Relaxed structures from a DFT study of atomic Cl adsorbed on Rh(111) precovered with 11.9 Zn per nm²

They can include metastable forms and reference structures, such as a clean host or a free molecule. Learned potentials proposed many of the starting structures, and made any amorphous part.

A slab (ClRh64Zn12), relaxed in rev-vdW-DF2 with the first 32 atoms held:
77
Lattice="10.7803 0 0 -5.3901 9.336 0 0 0 22.5" pbc="T T F"
Rh 0 1.556 6
Rh 2.695 1.556 6
Rh 5.39 1.556 6
Rh 8.085 1.556 6
Rh -1.347 3.89 6
Rh 1.347 3.89 6
Rh 4.043 3.89 6
Rh 6.738 3.89 6
Rh -2.695 6.224 6
Rh 0 6.224 6
Rh 2.695 6.224 6
Rh 5.39 6.224 6
Rh -4.043 8.558 6
Rh -1.348 8.558 6
Rh 1.348 8.558 6
Rh 4.043 8.558 6
Rh 1.347 0.778 8.2
Rh 4.043 0.778 8.2
Rh 6.738 0.778 8.2
Rh 9.433 0.778 8.2
Rh 0 3.112 8.2
Rh 2.695 3.112 8.2
Rh 5.39 3.112 8.2
Rh 8.085 3.112 8.2
Rh -1.347 5.446 8.2
Rh 1.347 5.446 8.2
Rh 4.043 5.446 8.2
Rh 6.738 5.446 8.2
Rh -2.695 7.78 8.2
Rh 0 7.78 8.2
Rh 2.695 7.78 8.2
Rh 5.39 7.78 8.2
Rh 0.006 0.003 10.362
Rh 2.696 0.003 10.386
Rh 8.09 0 10.379
Rh 1.357 2.329 10.376
Rh 4.041 2.334 10.381
Rh 6.738 2.334 10.372
Rh 9.43 2.334 10.378
Rh -2.695 4.669 10.378
Rh -0.001 4.66 10.368
Rh 2.695 4.665 10.366
Rh 5.387 4.667 10.376
Rh -4.041 7.003 10.37
Rh -1.352 7.008 10.386
Rh 1.344 7.009 10.377
Rh 4.044 6.999 10.367
Rh -0.009 9.333 10.38
Rh 6.729 3.903 12.544
Rh -0.003 1.56 12.558
Rh 2.702 1.567 12.632
Rh 5.404 1.578 12.559
Rh 8.057 1.582 12.594
Rh -1.385 3.908 12.593
Rh 1.339 3.889 12.563
Rh 4.059 3.913 12.584
Rh -2.737 6.209 12.573
Rh -0.008 6.217 12.567
Rh 2.695 6.224 12.562
Rh 5.418 6.204 12.572
Rh -4.061 8.536 12.559
Rh -1.355 8.567 12.62
Rh 1.345 8.571 12.603
Rh 4.053 8.557 12.554
Zn -1.397 6.939 14.643
Zn 4.099 6.973 14.63
Zn 5.449 0.033 14.687
Zn 8.137 0.036 14.667
Zn 1.33 2.333 14.7
Zn 9.343 2.391 14.656
Zn 4.25 2.554 14.665
Zn -0.056 4.651 14.683
Zn 2.714 4.686 14.667
Zn 1.358 6.981 14.698
Zn -2.796 9.209 14.667
Zn 5.396 9.305 14.682
Cl 5.13 1.496 16.547

A slab (ClRh64Zn12), relaxed in rev-vdW-DF2 with the first 32 atoms held:
77
Lattice="10.7803 0 0 -5.3901 9.336 0 0 0 22.5" pbc="T T F"
Rh 0 1.556 6
Rh 2.695 1.556 6
Rh 5.39 1.556 6
Rh 8.085 1.556 6
Rh -1.347 3.89 6
Rh 1.347 3.89 6
Rh 4.043 3.89 6
Rh 6.738 3.89 6
Rh -2.695 6.224 6
Rh 0 6.224 6
Rh 2.695 6.224 6
Rh 5.39 6.224 6
Rh -4.043 8.558 6
Rh -1.348 8.558 6
Rh 1.348 8.558 6
Rh 4.043 8.558 6
Rh 1.347 0.778 8.2
Rh 4.043 0.778 8.2
Rh 6.738 0.778 8.2
Rh 9.433 0.778 8.2
Rh 0 3.112 8.2
Rh 2.695 3.112 8.2
Rh 5.39 3.112 8.2
Rh 8.085 3.112 8.2
Rh -1.347 5.446 8.2
Rh 1.347 5.446 8.2
Rh 4.043 5.446 8.2
Rh 6.738 5.446 8.2
Rh -2.695 7.78 8.2
Rh 0 7.78 8.2
Rh 2.695 7.78 8.2
Rh 5.39 7.78 8.2
Rh 0.006 0.004 10.375
Rh 2.691 0.004 10.373
Rh 5.385 0.006 10.381
Rh 8.091 0.004 10.378
Rh 1.349 2.328 10.378
Rh 4.046 2.334 10.381
Rh 6.737 2.329 10.386
Rh 9.431 2.334 10.379
Rh -2.69 4.668 10.375
Rh 0.001 4.661 10.376
Rh 2.697 4.663 10.376
Rh 5.387 4.667 10.372
Rh -1.355 7.002 10.381
Rh 1.345 7.007 10.372
Rh 4.048 7.002 10.379
Rh 6.737 6.998 10.373
Rh 6.73 3.913 12.547
Rh -0.017 1.564 12.573
Rh 2.697 1.564 12.577
Rh 5.384 1.575 12.605
Rh 8.079 1.575 12.599
Rh -1.361 3.898 12.581
Rh 1.341 3.887 12.592
Rh 4.041 3.898 12.579
Rh -2.732 6.214 12.587
Rh -0.007 6.224 12.57
Rh 2.69 6.225 12.568
Rh 5.414 6.211 12.584
Rh -4.048 8.535 12.572
Rh -1.363 8.566 12.581
Rh 1.342 8.565 12.573
Rh 4.047 8.563 12.581
Zn 5.258 3.181 14.635
Zn 8.203 3.164 14.634
Zn -1.386 6.983 14.646
Zn 4.079 6.98 14.644
Zn 5.385 0.074 14.657
Zn 8.09 0.079 14.653
Zn 1.339 2.317 14.671
Zn -0.08 4.62 14.666
Zn 2.769 4.624 14.666
Zn 1.349 6.989 14.693
Zn -5.379 9.33 14.664
Zn -2.716 9.324 14.666
Cl 6.732 3.361 16.456

A slab (ClRh64Zn12), relaxed in rev-vdW-DF2 with the first 32 atoms held:
77
Lattice="10.7803 0 0 -5.3901 9.336 0 0 0 22.5" pbc="T T F"
Rh 0 1.556 6
Rh 2.695 1.556 6
Rh 5.39 1.556 6
Rh 8.085 1.556 6
Rh -1.347 3.89 6
Rh 1.347 3.89 6
Rh 4.043 3.89 6
Rh 6.738 3.89 6
Rh -2.695 6.224 6
Rh 0 6.224 6
Rh 2.695 6.224 6
Rh 5.39 6.224 6
Rh -4.043 8.558 6
Rh -1.348 8.558 6
Rh 1.348 8.558 6
Rh 4.043 8.558 6
Rh 1.347 0.778 8.2
Rh 4.043 0.778 8.2
Rh 6.738 0.778 8.2
Rh 9.433 0.778 8.2
Rh 0 3.112 8.2
Rh 2.695 3.112 8.2
Rh 5.39 3.112 8.2
Rh 8.085 3.112 8.2
Rh -1.347 5.446 8.2
Rh 1.347 5.446 8.2
Rh 4.043 5.446 8.2
Rh 6.738 5.446 8.2
Rh -2.695 7.78 8.2
Rh 0 7.78 8.2
Rh 2.695 7.78 8.2
Rh 5.39 7.78 8.2
Rh 2.691 0.001 10.37
Rh 5.387 0.001 10.379
Rh 8.093 0.002 10.38
Rh -1.341 2.331 10.378
Rh 1.343 2.332 10.365
Rh 4.04 2.339 10.38
Rh 6.738 2.33 10.375
Rh -2.693 4.669 10.373
Rh -0.002 4.664 10.369
Rh 2.697 4.67 10.38
Rh 5.389 4.667 10.367
Rh -4.039 7.011 10.371
Rh -1.35 6.999 10.367
Rh 1.351 6.998 10.381
Rh 4.042 7.008 10.383
Rh 5.388 9.33 10.385
Rh 6.728 3.908 12.536
Rh 5.426 6.208 12.537
Rh -0.005 1.555 12.578
Rh 2.686 1.567 12.559
Rh 5.403 1.581 12.593
Rh 8.061 1.59 12.569
Rh -1.387 3.909 12.589
Rh 1.332 3.886 12.558
Rh 4.07 3.908 12.607
Rh -2.735 6.209 12.57
Rh -0.014 6.218 12.573
Rh 2.702 6.222 12.612
Rh -4.044 8.538 12.604
Rh -1.359 8.561 12.56
Rh 1.335 8.566 12.573
Rh 4.047 8.554 12.631
Zn 7.992 0.127 14.648
Zn 4.139 6.834 14.65
Zn -1.418 6.982 14.633
Zn 2.725 0.004 14.669
Zn 5.384 0.055 14.689
Zn 1.334 2.337 14.708
Zn 4.128 2.393 14.665
Zn 9.33 2.397 14.654
Zn 2.675 4.614 14.683
Zn -0.078 4.661 14.68
Zn 1.33 7.009 14.692
Zn -5.339 9.316 14.713
Cl 5.109 7.752 16.544

A slab (ClRh64Zn12), relaxed in rev-vdW-DF2 with the first 32 atoms held:
77
Lattice="10.7803 0 0 -5.3901 9.336 0 0 0 22.5" pbc="T T F"
Rh 0 1.556 6
Rh 2.695 1.556 6
Rh 5.39 1.556 6
Rh 8.085 1.556 6
Rh -1.347 3.89 6
Rh 1.347 3.89 6
Rh 4.043 3.89 6
Rh 6.738 3.89 6
Rh -2.695 6.224 6
Rh 0 6.224 6
Rh 2.695 6.224 6
Rh 5.39 6.224 6
Rh -4.043 8.558 6
Rh -1.348 8.558 6
Rh 1.348 8.558 6
Rh 4.043 8.558 6
Rh 1.347 0.778 8.2
Rh 4.043 0.778 8.2
Rh 6.738 0.778 8.2
Rh 9.433 0.778 8.2
Rh 0 3.112 8.2
Rh 2.695 3.112 8.2
Rh 5.39 3.112 8.2
Rh 8.085 3.112 8.2
Rh -1.347 5.446 8.2
Rh 1.347 5.446 8.2
Rh 4.043 5.446 8.2
Rh 6.738 5.446 8.2
Rh -2.695 7.78 8.2
Rh 0 7.78 8.2
Rh 2.695 7.78 8.2
Rh 5.39 7.78 8.2
Rh 0.004 0.001 10.376
Rh 2.691 0.002 10.377
Rh 5.377 0 10.383
Rh 8.096 0.002 10.382
Rh -1.34 2.331 10.388
Rh 1.348 2.333 10.373
Rh 4.035 2.33 10.389
Rh 6.737 2.334 10.373
Rh -2.694 4.671 10.375
Rh -0.005 4.662 10.361
Rh 2.702 4.662 10.361
Rh 5.389 4.672 10.375
Rh -4.043 7.006 10.372
Rh -1.351 7.003 10.373
Rh 1.346 7.007 10.365
Rh 4.043 7.004 10.373
Rh 1.341 3.904 12.539
Rh 6.73 3.906 12.539
Rh -0.002 1.556 12.607
Rh 2.683 1.555 12.611
Rh 5.407 1.581 12.584
Rh 8.058 1.583 12.581
Rh -1.384 3.912 12.587
Rh 4.066 3.909 12.587
Rh -2.735 6.211 12.575
Rh -0.002 6.217 12.556
Rh 2.687 6.217 12.558
Rh 5.42 6.206 12.576
Rh -4.047 8.537 12.576
Rh -1.36 8.558 12.591
Rh 1.342 8.566 12.578
Rh 4.045 8.557 12.588
Zn -1.356 6.938 14.623
Zn 4.047 6.939 14.621
Zn 5.43 0.078 14.683
Zn 8.048 0.078 14.679
Zn 1.342 2.437 14.666
Zn 4.157 2.414 14.658
Zn 9.31 2.416 14.657
Zn -0.059 4.665 14.68
Zn 2.748 4.668 14.681
Zn 1.348 7.001 14.698
Zn -2.644 9.283 14.692
Zn 5.334 9.288 14.689
Cl -4.046 8.987 16.586

A slab (ClRh64Zn12), relaxed in rev-vdW-DF2 with the first 32 atoms held:
77
Lattice="10.7803 0 0 -5.3901 9.336 0 0 0 22.5" pbc="T T F"
Rh 0 1.556 6
Rh 2.695 1.556 6
Rh 5.39 1.556 6
Rh 8.085 1.556 6
Rh -1.347 3.89 6
Rh 1.347 3.89 6
Rh 4.043 3.89 6
Rh 6.738 3.89 6
Rh -2.695 6.224 6
Rh 0 6.224 6
Rh 2.695 6.224 6
Rh 5.39 6.224 6
Rh -4.043 8.558 6
Rh -1.348 8.558 6
Rh 1.348 8.558 6
Rh 4.043 8.558 6
Rh 1.347 0.778 8.2
Rh 4.043 0.778 8.2
Rh 6.738 0.778 8.2
Rh 9.433 0.778 8.2
Rh 0 3.112 8.2
Rh 2.695 3.112 8.2
Rh 5.39 3.112 8.2
Rh 8.085 3.112 8.2
Rh -1.347 5.446 8.2
Rh 1.347 5.446 8.2
Rh 4.043 5.446 8.2
Rh 6.738 5.446 8.2
Rh -2.695 7.78 8.2
Rh 0 7.78 8.2
Rh 2.695 7.78 8.2
Rh 5.39 7.78 8.2
Rh 0.007 -0.001 10.37
Rh 2.691 0.005 10.383
Rh 5.38 0.002 10.383
Rh 8.092 0.006 10.367
Rh -1.343 2.332 10.381
Rh 1.354 2.332 10.371
Rh 4.04 2.332 10.389
Rh 6.731 2.331 10.382
Rh -2.697 4.67 10.374
Rh 0.004 4.657 10.375
Rh 2.7 4.662 10.372
Rh 5.385 4.666 10.38
Rh -4.042 7.01 10.384
Rh -1.354 7.007 10.379
Rh 1.342 7.003 10.361
Rh 4.048 6.998 10.362
Rh 6.732 3.908 12.541
Rh 2.693 6.235 12.549
Rh -0.007 1.562 12.569
Rh 2.685 1.562 12.605
Rh 5.407 1.574 12.602
Rh 8.059 1.58 12.583
Rh -1.386 3.908 12.586
Rh 1.342 3.893 12.582
Rh 4.064 3.911 12.604
Rh -2.732 6.206 12.577
Rh -0.005 6.22 12.564
Rh 5.413 6.206 12.57
Rh -4.056 8.537 12.6
Rh -1.359 8.562 12.592
Rh 1.355 8.56 12.556
Rh 4.036 8.558 12.55
Zn 5.466 0.023 14.645
Zn 2.742 4.735 14.645
Zn -1.375 6.95 14.641
Zn 4.088 6.991 14.631
Zn 8.078 0.065 14.677
Zn 1.253 2.38 14.693
Zn 9.305 2.406 14.659
Zn 4.262 2.466 14.658
Zn -0.079 4.676 14.683
Zn 1.353 7.003 14.697
Zn -2.745 9.189 14.682
Zn 5.345 9.294 14.657
Cl 2.866 1.603 16.552

A slab (Rh64Zn12), relaxed in rev-vdW-DF2 with the first 32 atoms held:
76
Lattice="10.7803 0 0 -5.3901 9.336 0 0 0 22.5" pbc="T T F"
Rh 0 1.556 6
Rh 2.695 1.556 6
Rh 5.39 1.556 6
Rh 8.085 1.556 6
Rh -1.347 3.89 6
Rh 1.347 3.89 6
Rh 4.043 3.89 6
Rh 6.738 3.89 6
Rh -2.695 6.224 6
Rh 0 6.224 6
Rh 2.695 6.224 6
Rh 5.39 6.224 6
Rh -4.043 8.558 6
Rh -1.348 8.558 6
Rh 1.348 8.558 6
Rh 4.043 8.558 6
Rh 1.347 0.778 8.2
Rh 4.043 0.778 8.2
Rh 6.738 0.778 8.2
Rh 9.433 0.778 8.2
Rh 0 3.112 8.2
Rh 2.695 3.112 8.2
Rh 5.39 3.112 8.2
Rh 8.085 3.112 8.2
Rh -1.347 5.446 8.2
Rh 1.347 5.446 8.2
Rh 4.043 5.446 8.2
Rh 6.738 5.446 8.2
Rh -2.695 7.78 8.2
Rh 0 7.78 8.2
Rh 2.695 7.78 8.2
Rh 5.39 7.78 8.2
Rh 0.007 0.003 10.375
Rh 2.692 0.002 10.374
Rh 5.387 -0.001 10.373
Rh -1.346 2.336 10.371
Rh 1.35 2.331 10.376
Rh 4.043 2.337 10.371
Rh 6.739 2.335 10.38
Rh -2.694 4.666 10.383
Rh 0.004 4.664 10.374
Rh 2.695 4.665 10.373
Rh 5.393 4.665 10.381
Rh -1.353 6.999 10.381
Rh 1.347 7.003 10.373
Rh 4.049 6.999 10.381
Rh 6.738 6.999 10.372
Rh 2.698 9.333 10.371
Rh -0.015 1.566 12.571
Rh 2.697 1.566 12.575
Rh 5.379 1.567 12.559
Rh 8.085 1.567 12.554
Rh -1.366 3.894 12.572
Rh 1.342 3.889 12.603
Rh 4.048 3.891 12.569
Rh 6.732 3.912 12.602
Rh -2.73 6.22 12.582
Rh -0.008 6.221 12.576
Rh 2.692 6.222 12.575
Rh 5.413 6.219 12.585
Rh -4.047 8.537 12.571
Rh -1.357 8.57 12.588
Rh 1.342 8.57 12.585
Rh 4.043 8.568 12.587
Zn 5.32 3.092 14.626
Zn 8.142 3.08 14.624
Zn -1.375 6.997 14.647
Zn 4.065 6.997 14.648
Zn 5.389 0.148 14.671
Zn 8.089 0.15 14.667
Zn 1.341 2.325 14.673
Zn -0.12 4.608 14.671
Zn 2.812 4.612 14.67
Zn 1.348 7.002 14.691
Zn -5.374 9.328 14.665
Zn -2.716 9.326 14.668
